Relaxed crystal structures

CsCr2OS2 (P4/mmm), relaxed in PBE:
{"group": "P4/mmm", "cell": {"a": 3.968, "c": 7.557}, "sites": [["Cs", "1b", 0, 0, 0.5], ["Cr", "2f", 0, 0.5, 0], ["S", "2h", 0.5, 0.5, 0.2047], ["O", "1a", 0, 0, 0]]}

CsCr2NS2 (Pmm2), relaxed in PBE:
{"group": "Pmm2", "cell": {"a": 3.797, "b": 7.538, "c": 4.036}, "sites": [["Cs", "1a", 0, 0, 0], ["Cr", "1b", 0, 0.5, 0.483], ["Cr", "1d", 0.5, 0.5, 0.9319], ["N", "1b", 0, 0.5, 0.0009], ["S", "2h", 0.5, 0.2925, 0.4985]]}

CsCr2NSe2 (Pmm2), relaxed in PBE:
{"group": "Pmm2", "cell": {"a": 3.867, "b": 7.989, "c": 4.069}, "sites": [["Cs", "1a", 0, 0, 0], ["Cr", "1b", 0, 0.5, 0.4875], ["Cr", "1d", 0.5, 0.5, 0.9457], ["N", "1b", 0, 0.5, 0.0084], ["Se", "2h", 0.5, 0.2867, 0.4983]]}

CsCrON (Imma), relaxed in PBE:
{"group": "Imma", "cell": {"a": 5.836, "b": 5.943, "c": 8.38}, "sites": [["Cs", "4e", 0, 0.25, 0.6209], ["Cr", "4e", 0, 0.25, 0.1304], ["O", "4a", 0, 0, 0], ["N", "4c", 0.25, 0.25, 0.25]]}

CsCr3Te3 (P63/m), relaxed in PBE:
{"group": "P6_3/m", "cell": {"a": 10.293, "c": 4.289}, "sites": [["Cs", "2c", "1/3", "2/3", 0.25], ["Cr", "6h", 0.0184, 0.1436, 0.25], ["Te", "6h", 0.3208, 0.28, 0.25]]}

CsCr2NS2 (P4/mmm), relaxed in PBE:
{"group": "P4/mmm", "cell": {"a": 5.521, "c": 7.517}, "sites": [["Cs", "2e", 0, 0.5, 0.5], ["Cr", "4j", 0.2389, 0.2389, 0], ["N", "2f", 0, 0.5, 0], ["S", "2g", 0, 0, 0.2099], ["S", "2h", 0.5, 0.5, 0.1995]]}

CsCr2F6 (Fd-3m), relaxed in PBE:
{"group": "Fd-3m", "origin": 2, "cell": {"a": 10.609}, "sites": [["Cs", "8a", 0.125, 0.125, 0.125], ["Cr", "16d", 0.5, 0.5, 0.5], ["F", "48f", 0.4335, 0.125, 0.125]]}

CsCr2OF5 (I41md), relaxed in PBE:
{"group": "I4_1md", "cell": {"a": 7.276, "c": 10.377}, "sites": [["Cs", "4a", 0, 0, 0.37], ["Cr", "8b", 0, 0.2366, 0.0036], ["O", "4a", 0, 0, 0.0591], ["F", "4a", 0, 0, 0.6896], ["F", "16c", 0.1937, 0.1963, 0.8747]]}
